Relaxed structures from a DFT study of an adlayer of MeCp on Si-terminated PtSi(011) (axes b < a < c)

They can include metastable forms and reference structures, such as a clean host or a free molecule. Learned potentials proposed many of the starting structures, and made any amorphous part.

A slab (C6H7Pt48Si48), relaxed in rev-vdW-DF2 with the first 48 atoms held:
109
Lattice="13.2958 0 0 -5.9615 11.8844 0 0 0 27.5" pbc="T T F"
Si 6.135 1.099 6
Si 12.101 1.52 6
Si 1.321 4.07 6
Si 7.286 4.491 6
Si -3.494 7.041 6
Si 2.472 7.462 6
Si 4.988 10.012 6
Si -2.342 10.433 6
Pt 3.877 0.831 6.859
Pt 8.06 2.352 6.859
Pt -0.938 3.802 6.859
Pt 3.245 5.323 6.859
Pt 7.544 6.773 6.859
Pt -1.569 8.294 6.859
Pt 2.729 9.744 6.859
Pt 6.912 11.265 6.859
Pt 10.164 0.376 7.21
Pt 1.167 1.826 7.21
Pt 5.35 3.347 7.21
Pt 9.648 4.797 7.21
Pt 0.535 6.318 7.21
Pt 4.834 7.768 7.21
Pt -4.279 9.289 7.21
Pt 0.019 10.739 7.21
Si 7.906 0.108 8.069
Si 10.422 2.658 8.069
Si 3.091 3.079 8.069
Si 5.607 5.629 8.069
Si -1.723 6.051 8.069
Si 0.793 8.601 8.069
Si 6.758 9.022 8.069
Si -4.021 11.572 8.069
Si 4.608 0.151 9.099
Si 7.124 2.701 9.099
Si -0.206 3.122 9.099
Si 2.31 5.672 9.099
Si 8.275 6.093 9.099
Si -2.505 8.643 9.099
Si 3.461 9.065 9.099
Si 5.977 11.615 9.099
Pt 0.567 0.984 9.958
Pt 4.866 2.433 9.958
Pt 9.049 3.955 9.958
Pt 0.051 5.405 9.958
Pt 4.234 6.926 9.958
Pt 8.533 8.376 9.958
Pt -0.58 9.897 9.958
Pt 3.719 11.347 9.958
Pt 11.173 1.959 10.248
Pt 6.947 0.467 10.255
Pt 2.137 3.444 10.253
Pt 6.358 4.937 10.26
Pt -2.679 6.42 10.26
Pt 1.546 7.908 10.269
Pt 5.805 9.386 10.263
Pt -3.269 10.884 10.267
Si 2.843 1.303 11.117
Si 8.923 1.644 11.104
Si -1.935 4.262 11.095
Si 4.124 4.611 11.124
Si 6.505 7.243 11.121
Si -0.689 7.593 11.115
Si 1.693 10.212 11.128
Si 7.795 10.553 11.122
Si -0.452 1.211 12.281
Si 5.519 1.658 12.294
Si 8.02 4.213 12.283
Si 0.708 4.612 12.295
Si 3.219 7.166 12.293
Si 9.194 7.595 12.279
Si -1.579 10.154 12.285
Si 4.359 10.535 12.292
Pt 10.496 0.964 13.013
Pt 1.533 2.425 13.014
Pt 10.023 5.396 12.994
Pt 5.205 8.367 13.044
Pt -3.909 9.899 13.044
Pt 0.389 11.365 13.038
Pt 5.713 3.962 13.056
Pt 0.882 6.913 13.069
Pt 3.564 0.432 13.202
Pt 7.831 1.922 13.215
Pt -1.242 3.371 13.233
Pt 3.011 4.875 13.207
Pt 7.24 6.384 13.207
Pt -1.798 7.882 13.2
Pt 2.402 9.323 13.211
Pt 6.669 10.812 13.194
Si 9.769 3.178 14.093
Si -1.045 5.722 14.093
Si 2.657 11.629 14.139
Si 1.279 0.165 14.158
Si 3.794 2.721 14.166
Si 4.953 6.122 14.171
Si 7.484 8.675 14.172
Si 0.129 9.11 14.182
C -1.413 3.486 15.517
H -0.721 2.7 15.836
C 10.415 3.315 15.912
C -1.046 4.932 15.868
H 7.921 4.749 16.299
H 10.177 2.378 16.444
H -0.065 5.058 16.352
C 10.03 4.579 16.605
C -2.237 5.458 16.594
H -2.289 6.475 16.988
C 8.653 4.796 17.127
H 8.552 5.775 17.615
H 8.367 4.009 17.844

A slab (C6H7Pt48Si48), relaxed in rev-vdW-DF2 with the first 48 atoms held:
109
Lattice="13.2958 0 0 -5.9615 11.8844 0 0 0 27.5" pbc="T T F"
Si 6.135 1.099 6
Si 12.101 1.52 6
Si 1.321 4.07 6
Si 7.286 4.491 6
Si -3.494 7.041 6
Si 2.472 7.462 6
Si 4.988 10.012 6
Si -2.342 10.433 6
Pt 3.877 0.831 6.859
Pt 8.06 2.352 6.859
Pt -0.938 3.802 6.859
Pt 3.245 5.323 6.859
Pt 7.544 6.773 6.859
Pt -1.569 8.294 6.859
Pt 2.729 9.744 6.859
Pt 6.912 11.265 6.859
Pt 10.164 0.376 7.21
Pt 1.167 1.826 7.21
Pt 5.35 3.347 7.21
Pt 9.648 4.797 7.21
Pt 0.535 6.318 7.21
Pt 4.834 7.768 7.21
Pt -4.279 9.289 7.21
Pt 0.019 10.739 7.21
Si 7.906 0.108 8.069
Si 10.422 2.658 8.069
Si 3.091 3.079 8.069
Si 5.607 5.629 8.069
Si -1.723 6.051 8.069
Si 0.793 8.601 8.069
Si 6.758 9.022 8.069
Si -4.021 11.572 8.069
Si 4.608 0.151 9.099
Si 7.124 2.701 9.099
Si -0.206 3.122 9.099
Si 2.31 5.672 9.099
Si 8.275 6.093 9.099
Si -2.505 8.643 9.099
Si 3.461 9.065 9.099
Si 5.977 11.615 9.099
Pt 0.567 0.984 9.958
Pt 4.866 2.433 9.958
Pt 9.049 3.955 9.958
Pt 0.051 5.405 9.958
Pt 4.234 6.926 9.958
Pt 8.533 8.376 9.958
Pt -0.58 9.897 9.958
Pt 3.719 11.347 9.958
Pt 11.173 1.959 10.248
Pt 6.947 0.467 10.255
Pt 2.137 3.444 10.253
Pt 6.358 4.937 10.26
Pt -2.679 6.42 10.26
Pt 1.546 7.908 10.269
Pt 5.805 9.386 10.263
Pt -3.269 10.884 10.267
Si 2.843 1.303 11.117
Si 8.923 1.644 11.104
Si -1.935 4.261 11.095
Si 4.124 4.611 11.124
Si 6.505 7.243 11.121
Si -0.689 7.593 11.115
Si 1.693 10.212 11.128
Si 7.795 10.553 11.121
Si -0.452 1.211 12.281
Si 5.518 1.659 12.294
Si 8.02 4.213 12.283
Si 0.708 4.613 12.294
Si 3.219 7.166 12.293
Si 9.194 7.595 12.279
Si -1.58 10.154 12.285
Si 4.359 10.535 12.293
Pt 10.495 0.964 13.013
Pt 1.532 2.425 13.014
Pt 10.023 5.396 12.994
Pt 5.205 8.367 13.044
Pt -3.909 9.899 13.044
Pt 0.389 11.365 13.038
Pt 5.713 3.963 13.056
Pt 0.882 6.913 13.068
Pt 3.564 0.432 13.202
Pt 7.831 1.922 13.215
Pt -1.243 3.371 13.233
Pt 3.011 4.875 13.207
Pt 7.24 6.384 13.207
Pt -1.797 7.882 13.199
Pt 2.402 9.323 13.211
Pt 6.668 10.812 13.193
Si 9.769 3.178 14.092
Si -1.044 5.722 14.092
Si 2.656 11.629 14.139
Si 1.279 0.165 14.158
Si 3.794 2.721 14.166
Si 4.953 6.122 14.171
Si 7.484 8.675 14.172
Si 0.129 9.11 14.182
C -1.415 3.486 15.517
H -0.726 2.698 15.837
C 10.411 3.318 15.911
C -1.046 4.931 15.866
H 7.917 4.74 16.3
H 10.171 2.384 16.446
H -0.065 5.056 16.351
C 10.029 4.584 16.602
C -2.236 5.46 16.591
H -2.285 6.478 16.984
C 8.653 4.806 17.123
H 8.549 5.793 17.593
H 8.372 4.032 17.857

A slab (C6H7Pt48Si48), relaxed in rev-vdW-DF2 with the first 48 atoms held:
109
Lattice="13.2958 0 0 -5.9615 11.8844 0 0 0 27.5" pbc="T T F"
Si 6.135 1.099 6
Si 12.101 1.52 6
Si 1.321 4.07 6
Si 7.286 4.491 6
Si -3.494 7.041 6
Si 2.472 7.462 6
Si 4.988 10.012 6
Si -2.342 10.433 6
Pt 3.877 0.831 6.859
Pt 8.06 2.352 6.859
Pt -0.938 3.802 6.859
Pt 3.245 5.323 6.859
Pt 7.544 6.773 6.859
Pt -1.569 8.294 6.859
Pt 2.729 9.744 6.859
Pt 6.912 11.265 6.859
Pt 10.164 0.376 7.21
Pt 1.167 1.826 7.21
Pt 5.35 3.347 7.21
Pt 9.648 4.797 7.21
Pt 0.535 6.318 7.21
Pt 4.834 7.768 7.21
Pt -4.279 9.289 7.21
Pt 0.019 10.739 7.21
Si 7.906 0.108 8.069
Si 10.422 2.658 8.069
Si 3.091 3.079 8.069
Si 5.607 5.629 8.069
Si -1.723 6.051 8.069
Si 0.793 8.601 8.069
Si 6.758 9.022 8.069
Si -4.021 11.572 8.069
Si 4.608 0.151 9.099
Si 7.124 2.701 9.099
Si -0.206 3.122 9.099
Si 2.31 5.672 9.099
Si 8.275 6.093 9.099
Si -2.505 8.643 9.099
Si 3.461 9.065 9.099
Si 5.977 11.615 9.099
Pt 0.567 0.984 9.958
Pt 4.866 2.433 9.958
Pt 9.049 3.955 9.958
Pt 0.051 5.405 9.958
Pt 4.234 6.926 9.958
Pt 8.533 8.376 9.958
Pt -0.58 9.897 9.958
Pt 3.719 11.347 9.958
Pt 6.951 0.471 10.264
Pt 11.168 1.975 10.261
Pt 2.131 3.438 10.289
Pt 6.361 4.942 10.268
Pt -2.678 6.413 10.266
Pt 1.549 7.913 10.268
Pt 5.801 9.371 10.261
Pt -3.248 10.881 10.254
Si 7.787 10.572 11.025
Si 2.858 1.304 11.121
Si 8.934 1.645 11.117
Si -1.973 4.273 11.129
Si 4.128 4.612 11.131
Si 6.514 7.231 11.14
Si -0.681 7.578 11.12
Si 1.693 10.213 11.127
Si -0.455 1.253 12.274
Si 5.532 1.658 12.287
Si 8.044 4.212 12.298
Si 0.723 4.602 12.298
Si 3.238 7.155 12.297
Si 9.208 7.562 12.287
Si -1.576 10.137 12.281
Si 4.354 10.555 12.272
Pt 10.52 0.99 13.032
Pt 0.913 6.919 13.042
Pt -3.924 9.887 12.973
Pt 0.393 11.345 13.043
Pt 1.516 2.4 13.12
Pt 5.731 3.972 13.057
Pt 10.021 5.399 13.072
Pt 5.206 8.357 13.061
Pt 6.673 10.832 13.084
Pt 3.587 0.435 13.209
Pt 7.824 1.909 13.199
Pt -1.246 3.407 13.217
Pt 3.017 4.852 13.216
Pt -1.79 7.843 13.2
Pt 2.432 9.338 13.211
Pt 7.257 6.403 13.269
Si 1.305 0.098 14.09
Si 7.486 8.746 14.101
Si 3.827 2.711 14.179
Si 9.765 3.131 14.18
Si -0.986 5.697 14.172
Si 4.951 6.105 14.188
Si 0.156 9.086 14.17
Si 2.662 11.637 14.166
H -2.4 10.428 15.948
C -4.974 11.561 16.091
H 12.149 0.481 16.222
H -2.93 8.738 16.18
C 7.642 9.322 16.193
C -4.516 10.191 16.248
C 6.843 11.496 16.245
H 5.425 9.834 16.332
C 6.452 10.196 16.305
C -3.113 9.78 16.482
H 1.568 0.474 16.575
H 7.687 8.329 16.654
H -2.884 9.863 17.561

A slab (C6H7Pt48Si48), relaxed in rev-vdW-DF2 with the first 48 atoms held:
109
Lattice="13.2958 0 0 -5.9615 11.8844 0 0 0 27.5" pbc="T T F"
Si 6.135 1.099 6
Si 12.101 1.52 6
Si 1.321 4.07 6
Si 7.286 4.491 6
Si -3.494 7.041 6
Si 2.472 7.462 6
Si 4.988 10.012 6
Si -2.342 10.433 6
Pt 3.877 0.831 6.859
Pt 8.06 2.352 6.859
Pt -0.938 3.802 6.859
Pt 3.245 5.323 6.859
Pt 7.544 6.773 6.859
Pt -1.569 8.294 6.859
Pt 2.729 9.744 6.859
Pt 6.912 11.265 6.859
Pt 10.164 0.376 7.21
Pt 1.167 1.826 7.21
Pt 5.35 3.347 7.21
Pt 9.648 4.797 7.21
Pt 0.535 6.318 7.21
Pt 4.834 7.768 7.21
Pt -4.279 9.289 7.21
Pt 0.019 10.739 7.21
Si 7.906 0.108 8.069
Si 10.422 2.658 8.069
Si 3.091 3.079 8.069
Si 5.607 5.629 8.069
Si -1.723 6.051 8.069
Si 0.793 8.601 8.069
Si 6.758 9.022 8.069
Si -4.021 11.572 8.069
Si 4.608 0.151 9.099
Si 7.124 2.701 9.099
Si -0.206 3.122 9.099
Si 2.31 5.672 9.099
Si 8.275 6.093 9.099
Si -2.505 8.643 9.099
Si 3.461 9.065 9.099
Si 5.977 11.615 9.099
Pt 0.567 0.984 9.958
Pt 4.866 2.433 9.958
Pt 9.049 3.955 9.958
Pt 0.051 5.405 9.958
Pt 4.234 6.926 9.958
Pt 8.533 8.376 9.958
Pt -0.58 9.897 9.958
Pt 3.719 11.347 9.958
Pt 6.954 0.471 10.265
Pt 11.167 1.954 10.255
Pt 2.144 3.44 10.259
Pt 6.359 4.937 10.265
Pt -2.687 6.43 10.258
Pt 1.548 7.904 10.286
Pt 5.804 9.39 10.265
Pt -3.268 10.882 10.266
Si -1.954 4.272 11.021
Si 2.851 1.296 11.118
Si 8.933 1.635 11.142
Si 4.126 4.613 11.131
Si 6.5 7.246 11.118
Si -0.683 7.592 11.112
Si 1.696 10.215 11.133
Si 7.797 10.548 11.125
Si -0.429 1.191 12.277
Si 5.541 1.658 12.3
Si 8.008 4.194 12.287
Si 0.74 4.611 12.274
Si 3.208 7.172 12.303
Si 9.187 7.597 12.277
Si -1.566 10.154 12.285
Si 4.371 10.564 12.303
Pt 1.547 2.423 13.028
Pt 10.014 5.383 12.964
Pt 5.199 8.376 13.039
Pt -3.898 9.89 13.045
Pt 10.527 0.982 13.085
Pt -1.23 3.385 13.078
Pt 5.707 3.962 13.067
Pt 0.874 6.886 13.129
Pt 0.405 11.367 13.057
Pt 3.582 0.425 13.201
Pt 3.017 4.881 13.218
Pt 7.234 6.378 13.199
Pt -1.79 7.872 13.187
Pt 2.404 9.33 13.218
Pt 6.688 10.807 13.209
Pt 7.846 1.932 13.262
Si 9.835 3.191 14.111
Si -1.094 5.665 14.071
Si 1.304 0.158 14.17
Si 3.799 2.714 14.171
Si 4.955 6.138 14.181
Si 7.484 8.661 14.175
Si 0.13 9.107 14.198
Si 2.666 11.632 14.175
H 12.3 1.827 15.988
H 0.301 3.057 16.032
C 10.167 3.662 16.146
C -1.424 5.275 16.106
C -1.698 3.854 16.189
C -2.73 5.94 16.343
C -0.692 2.791 16.424
C 9.58 5.008 16.357
H 8.511 5.205 16.415
H -2.865 7.02 16.379
H 9.741 2.769 16.623
H -0.497 5.656 16.555
H -0.59 2.639 17.516

A slab (C6H7Pt48Si48), relaxed in rev-vdW-DF2 with the first 48 atoms held:
109
Lattice="13.2958 0 0 -5.9615 11.8844 0 0 0 27.5" pbc="T T F"
Si 6.135 1.099 6
Si 12.101 1.52 6
Si 1.321 4.07 6
Si 7.286 4.491 6
Si -3.494 7.041 6
Si 2.472 7.462 6
Si 4.988 10.012 6
Si -2.342 10.433 6
Pt 3.877 0.831 6.859
Pt 8.06 2.352 6.859
Pt -0.938 3.802 6.859
Pt 3.245 5.323 6.859
Pt 7.544 6.773 6.859
Pt -1.569 8.294 6.859
Pt 2.729 9.744 6.859
Pt 6.912 11.265 6.859
Pt 10.164 0.376 7.21
Pt 1.167 1.826 7.21
Pt 5.35 3.347 7.21
Pt 9.648 4.797 7.21
Pt 0.535 6.318 7.21
Pt 4.834 7.768 7.21
Pt -4.279 9.289 7.21
Pt 0.019 10.739 7.21
Si 7.906 0.108 8.069
Si 10.422 2.658 8.069
Si 3.091 3.079 8.069
Si 5.607 5.629 8.069
Si -1.723 6.051 8.069
Si 0.793 8.601 8.069
Si 6.758 9.022 8.069
Si -4.021 11.572 8.069
Si 4.608 0.151 9.099
Si 7.124 2.701 9.099
Si -0.206 3.122 9.099
Si 2.31 5.672 9.099
Si 8.275 6.093 9.099
Si -2.505 8.643 9.099
Si 3.461 9.065 9.099
Si 5.977 11.615 9.099
Pt 0.567 0.984 9.958
Pt 4.866 2.433 9.958
Pt 9.049 3.955 9.958
Pt 0.051 5.405 9.958
Pt 4.234 6.926 9.958
Pt 8.533 8.376 9.958
Pt -0.58 9.897 9.958
Pt 3.719 11.347 9.958
Pt -2.688 6.432 10.247
Pt 6.954 0.473 10.268
Pt 11.165 1.961 10.263
Pt 2.144 3.441 10.262
Pt 6.36 4.939 10.264
Pt 1.545 7.902 10.286
Pt 5.806 9.388 10.268
Pt -3.27 10.882 10.264
Si -1.95 4.274 11.034
Si 2.852 1.297 11.117
Si 8.933 1.637 11.138
Si 4.132 4.608 11.128
Si 6.507 7.244 11.123
Si -0.688 7.593 11.117
Si 1.699 10.214 11.129
Si 7.796 10.55 11.125
Si -0.426 1.196 12.273
Si 5.547 1.653 12.297
Si 8.027 4.193 12.295
Si 0.751 4.61 12.276
Si 3.217 7.165 12.3
Si 9.194 7.595 12.28
Si -1.571 10.145 12.288
Si 4.369 10.555 12.296
Pt 1.552 2.417 13.038
Pt 10.028 5.389 12.962
Pt 5.202 8.374 13.043
Pt -3.905 9.898 13.042
Pt 10.527 0.966 13.062
Pt -1.215 3.392 13.097
Pt 5.725 3.95 13.072
Pt 0.895 6.887 13.116
Pt 0.407 11.365 13.055
Pt 3.585 0.423 13.197
Pt 3.033 4.867 13.216
Pt 7.242 6.373 13.204
Pt -1.789 7.854 13.2
Pt 2.41 9.328 13.214
Pt 6.682 10.815 13.209
Pt 7.864 1.929 13.265
Si 9.864 3.174 14.108
Si -1.069 5.656 14.096
Si 1.303 0.165 14.162
Si 3.81 2.704 14.181
Si 4.963 6.126 14.17
Si 7.483 8.663 14.17
Si 0.131 9.09 14.172
Si 2.657 11.615 14.187
H 11.319 0.939 15.881
H 9.702 5.842 16.041
C 10.453 5.056 16.098
C -1.411 5.267 16.079
C 10.183 3.648 16.16
C -0.829 3.937 16.404
C 11.489 2.994 16.475
H 0.239 3.752 16.515
H -1.013 6.18 16.544
H 9.244 3.288 16.599
C 11.639 1.542 16.752
H -0.612 1.283 16.97
H 11.011 1.233 17.603

A slab (C12H14Pt48Si48), relaxed in rev-vdW-DF2 with the first 48 atoms held:
122
Lattice="13.2958 0 0 -5.9615 11.8844 0 0 0 27.5" pbc="T T F"
Si 6.135 1.099 6
Si 12.101 1.52 6
Si 1.321 4.07 6
Si 7.286 4.491 6
Si -3.494 7.041 6
Si 2.472 7.462 6
Si 4.988 10.012 6
Si -2.342 10.433 6
Pt 3.877 0.831 6.859
Pt 8.06 2.352 6.859
Pt -0.938 3.802 6.859
Pt 3.245 5.323 6.859
Pt 7.544 6.773 6.859
Pt -1.569 8.294 6.859
Pt 2.729 9.744 6.859
Pt 6.912 11.265 6.859
Pt 10.164 0.376 7.21
Pt 1.167 1.826 7.21
Pt 5.35 3.347 7.21
Pt 9.648 4.797 7.21
Pt 0.535 6.318 7.21
Pt 4.834 7.768 7.21
Pt -4.279 9.289 7.21
Pt 0.019 10.739 7.21
Si 7.906 0.108 8.069
Si 10.422 2.658 8.069
Si 3.091 3.079 8.069
Si 5.607 5.629 8.069
Si -1.723 6.051 8.069
Si 0.793 8.601 8.069
Si 6.758 9.022 8.069
Si -4.021 11.572 8.069
Si 4.608 0.151 9.099
Si 7.124 2.701 9.099
Si -0.206 3.122 9.099
Si 2.31 5.672 9.099
Si 8.275 6.093 9.099
Si -2.505 8.643 9.099
Si 3.461 9.065 9.099
Si 5.977 11.615 9.099
Pt 0.567 0.984 9.958
Pt 4.866 2.433 9.958
Pt 9.049 3.955 9.958
Pt 0.051 5.405 9.958
Pt 4.234 6.926 9.958
Pt 8.533 8.376 9.958
Pt -0.58 9.897 9.958
Pt 3.719 11.347 9.958
Pt 6.945 0.473 10.25
Pt 11.174 1.952 10.254
Pt 2.135 3.443 10.257
Pt 6.357 4.937 10.263
Pt -2.684 6.415 10.25
Pt 1.545 7.894 10.254
Pt 5.802 9.385 10.257
Pt -3.272 10.879 10.263
Si 2.837 1.3 11.122
Si 8.918 1.66 11.085
Si -1.942 4.259 11.093
Si 4.124 4.606 11.131
Si 6.504 7.242 11.122
Si -0.711 7.602 11.085
Si 1.725 10.201 11.093
Si 7.791 10.549 11.131
Si -0.455 1.194 12.286
Si 5.501 1.661 12.288
Si 8.016 4.22 12.277
Si 0.692 4.578 12.297
Si 3.212 7.136 12.286
Si 9.168 7.603 12.288
Si -1.613 10.162 12.277
Si 4.359 10.52 12.297
Pt 10.474 0.945 13.002
Pt 1.53 2.408 13.02
Pt 10.013 5.405 12.995
Pt 0.846 6.887 13.002
Pt 5.197 8.35 13.02
Pt 0.385 11.347 12.995
Pt 5.709 3.959 13.057
Pt -3.92 9.901 13.057
Pt 3.561 0.437 13.215
Pt 7.817 1.942 13.195
Pt -1.263 3.35 13.229
Pt 2.992 4.86 13.209
Pt 7.229 6.379 13.215
Pt -1.812 7.884 13.195
Pt 2.404 9.293 13.229
Pt 6.659 10.803 13.209
Si 9.751 3.179 14.087
Si -1.054 5.715 14.077
Si 0.122 9.121 14.087
Si 2.613 11.657 14.077
Si 1.272 0.161 14.183
Si 3.795 2.726 14.193
Si 4.939 6.103 14.183
Si 7.462 8.668 14.193
C -1.42 3.474 15.5
C 2.247 9.416 15.5
H -0.735 2.683 15.822
C -1.039 4.918 15.85
H 2.932 8.625 15.822
C 2.629 10.861 15.85
C 10.406 3.316 15.903
C 0.777 9.258 15.903
H 7.928 4.756 16.326
H -0.05 5.031 16.324
H -1.701 10.697 16.326
H 3.617 10.973 16.324
H 10.169 2.382 16.443
H 0.54 8.325 16.443
C 10.042 4.58 16.609
C -2.217 5.447 16.596
C 0.413 10.522 16.609
C 1.45 11.389 16.596
H 7.368 0.522 16.993
H -2.26 6.464 16.994
C 8.671 4.808 17.144
C -0.958 10.75 17.144
H 8.578 5.791 17.625
H -1.051 11.733 17.624
H 8.391 4.029 17.873
H -1.238 9.972 17.873

A slab (C12H14Pt48Si48), relaxed in rev-vdW-DF2 with the first 48 atoms held:
122
Lattice="13.2958 0 0 -5.9615 11.8844 0 0 0 27.5" pbc="T T F"
Si 6.135 1.099 6
Si 12.101 1.52 6
Si 1.321 4.07 6
Si 7.286 4.491 6
Si -3.494 7.041 6
Si 2.472 7.462 6
Si 4.988 10.012 6
Si -2.342 10.433 6
Pt 3.877 0.831 6.859
Pt 8.06 2.352 6.859
Pt -0.938 3.802 6.859
Pt 3.245 5.323 6.859
Pt 7.544 6.773 6.859
Pt -1.569 8.294 6.859
Pt 2.729 9.744 6.859
Pt 6.912 11.265 6.859
Pt 10.164 0.376 7.21
Pt 1.167 1.826 7.21
Pt 5.35 3.347 7.21
Pt 9.648 4.797 7.21
Pt 0.535 6.318 7.21
Pt 4.834 7.768 7.21
Pt -4.279 9.289 7.21
Pt 0.019 10.739 7.21
Si 7.906 0.108 8.069
Si 10.422 2.658 8.069
Si 3.091 3.079 8.069
Si 5.607 5.629 8.069
Si -1.723 6.051 8.069
Si 0.793 8.601 8.069
Si 6.758 9.022 8.069
Si -4.021 11.572 8.069
Si 4.608 0.151 9.099
Si 7.124 2.701 9.099
Si -0.206 3.122 9.099
Si 2.31 5.672 9.099
Si 8.275 6.093 9.099
Si -2.505 8.643 9.099
Si 3.461 9.065 9.099
Si 5.977 11.615 9.099
Pt 0.567 0.984 9.958
Pt 4.866 2.433 9.958
Pt 9.049 3.955 9.958
Pt 0.051 5.405 9.958
Pt 4.234 6.926 9.958
Pt 8.533 8.376 9.958
Pt -0.58 9.897 9.958
Pt 3.719 11.347 9.958
Pt 11.174 1.959 10.239
Pt 5.798 9.379 10.247
Pt 6.949 0.466 10.257
Pt 2.134 3.442 10.258
Pt 6.357 4.93 10.25
Pt -2.681 6.418 10.269
Pt 1.544 7.906 10.269
Pt -3.265 10.883 10.262
Si 2.857 1.304 11.109
Si 8.923 1.646 11.101
Si -1.938 4.262 11.088
Si 4.125 4.607 11.133
Si 6.517 7.226 11.109
Si -0.686 7.587 11.13
Si 1.692 10.209 11.131
Si 7.772 10.574 11.098
Si -0.45 1.192 12.279
Si 5.528 1.669 12.292
Si 8.037 4.208 12.288
Si 0.712 4.6 12.291
Si 3.21 7.13 12.299
Si 9.222 7.578 12.279
Si -1.569 10.145 12.28
Si 4.347 10.513 12.286
Pt 10.487 0.954 12.966
Pt 1.539 2.399 13.026
Pt 10.029 5.391 13.033
Pt 5.206 8.323 13.007
Pt -3.911 9.893 12.999
Pt 0.393 11.365 13.036
Pt 5.735 3.965 13.05
Pt 0.881 6.896 13.074
Pt 3.603 0.439 13.197
Pt 7.835 1.917 13.218
Pt -1.239 3.353 13.209
Pt 3.008 4.841 13.22
Pt 7.261 6.388 13.229
Pt -1.784 7.877 13.227
Pt 2.404 9.298 13.205
Pt 6.64 10.8 13.225
Si 1.329 0.15 14.069
Si 9.779 3.156 14.096
Si -1.037 5.703 14.112
Si 7.513 8.685 14.098
Si 2.657 11.611 14.132
Si 3.821 2.712 14.191
Si 4.954 6.107 14.15
Si 0.142 9.117 14.195
C -1.349 3.401 15.465
C 6.804 10.739 15.49
H -0.651 2.618 15.776
H 5.795 11.009 15.82
C -5.358 11.716 15.84
C 10.49 3.214 15.898
C -0.971 4.835 15.859
C 7.305 9.353 15.908
H 0.275 0.768 16.319
H 0.036 4.942 16.291
H 10.267 2.247 16.384
H -3.675 7.745 16.359
H 6.564 8.723 16.431
H 8.029 4.653 16.532
C -4.707 9.587 16.627
C -4.374 10.897 16.602
C 10.15 4.426 16.697
C -2.114 5.302 16.693
H -3.444 11.306 17.003
H -2.125 6.277 17.18
C -3.909 8.458 17.171
C 8.806 4.589 17.317
H -2.963 8.8 17.614
H 8.547 3.719 17.943
H 8.745 5.495 17.934
H 8.82 7.897 17.932

A slab (C12H14Pt48Si48), relaxed in rev-vdW-DF2 with the first 48 atoms held:
122
Lattice="13.2958 0 0 -5.9615 11.8844 0 0 0 27.5" pbc="T T F"
Si 6.135 1.099 6
Si 12.101 1.52 6
Si 1.321 4.07 6
Si 7.286 4.491 6
Si -3.494 7.041 6
Si 2.472 7.462 6
Si 4.988 10.012 6
Si -2.342 10.433 6
Pt 3.877 0.831 6.859
Pt 8.06 2.352 6.859
Pt -0.938 3.802 6.859
Pt 3.245 5.323 6.859
Pt 7.544 6.773 6.859
Pt -1.569 8.294 6.859
Pt 2.729 9.744 6.859
Pt 6.912 11.265 6.859
Pt 10.164 0.376 7.21
Pt 1.167 1.826 7.21
Pt 5.35 3.347 7.21
Pt 9.648 4.797 7.21
Pt 0.535 6.318 7.21
Pt 4.834 7.768 7.21
Pt -4.279 9.289 7.21
Pt 0.019 10.739 7.21
Si 7.906 0.108 8.069
Si 10.422 2.658 8.069
Si 3.091 3.079 8.069
Si 5.607 5.629 8.069
Si -1.723 6.051 8.069
Si 0.793 8.601 8.069
Si 6.758 9.022 8.069
Si -4.021 11.572 8.069
Si 4.608 0.151 9.099
Si 7.124 2.701 9.099
Si -0.206 3.122 9.099
Si 2.31 5.672 9.099
Si 8.275 6.093 9.099
Si -2.505 8.643 9.099
Si 3.461 9.065 9.099
Si 5.977 11.615 9.099
Pt 0.567 0.984 9.958
Pt 4.866 2.433 9.958
Pt 9.049 3.955 9.958
Pt 0.051 5.405 9.958
Pt 4.234 6.926 9.958
Pt 8.533 8.376 9.958
Pt -0.58 9.897 9.958
Pt 3.719 11.347 9.958
Pt 11.17 1.964 10.247
Pt 2.133 3.439 10.243
Pt 6.357 4.924 10.245
Pt 6.947 0.467 10.254
Pt -2.681 6.42 10.263
Pt 1.541 7.902 10.267
Pt 5.804 9.389 10.257
Pt -3.269 10.877 10.268
Si 2.842 1.298 11.123
Si 8.919 1.646 11.111
Si -1.944 4.268 11.088
Si 4.108 4.613 11.11
Si 6.54 7.23 11.091
Si -0.693 7.592 11.126
Si 1.685 10.21 11.131
Si 7.793 10.562 11.114
Si -0.438 1.216 12.273
Si 5.499 1.633 12.3
Si 8.012 4.191 12.286
Si 0.693 4.621 12.299
Si 3.186 7.174 12.289
Si 9.189 7.583 12.288
Si -1.588 10.144 12.29
Si 4.346 10.536 12.282
Pt 10.494 0.959 12.987
Pt 1.539 2.441 12.998
Pt 5.678 3.941 13.026
Pt 10.01 5.385 13.008
Pt 5.194 8.361 12.986
Pt 0.384 11.358 13.034
Pt 0.869 6.909 13.089
Pt -3.932 9.884 13.062
Pt 3.545 0.406 13.209
Pt 7.82 1.919 13.226
Pt -1.249 3.355 13.204
Pt 3.008 4.886 13.223
Pt 7.233 6.358 13.23
Pt -1.808 7.876 13.215
Pt 2.392 9.328 13.221
Pt 6.66 10.844 13.187
Si 3.788 2.708 14.148
Si 9.773 3.156 14.116
Si -1.075 5.711 14.107
Si 4.946 6.15 14.092
Si 7.432 8.706 14.082
Si 2.659 11.635 14.141
Si 1.264 0.186 14.168
Si 0.12 9.113 14.199
C -1.328 3.414 15.454
C 7.065 6.49 15.507
H -0.591 2.654 15.737
H 7.771 5.72 15.816
C 10.534 3.159 15.916
C -1.013 4.864 15.854
C 5.602 6.301 15.909
C 7.422 7.936 15.862
H 10.354 2.154 16.337
H -0.01 5.002 16.291
H 3.096 7.708 16.297
H 8.402 8.066 16.348
H 5.377 5.362 16.445
C 5.208 7.561 16.604
C 6.227 8.451 16.59
C -2.156 5.263 16.73
C 10.183 4.309 16.793
H 8.064 3.994 17.011
H 6.164 9.469 16.979
C 3.828 7.767 17.125
H -2.204 6.228 17.241
C 8.937 4.3 17.613
H 3.716 8.748 17.606
H 3.551 6.982 17.848
H 8.729 5.276 18.071
H 9.023 3.552 18.421
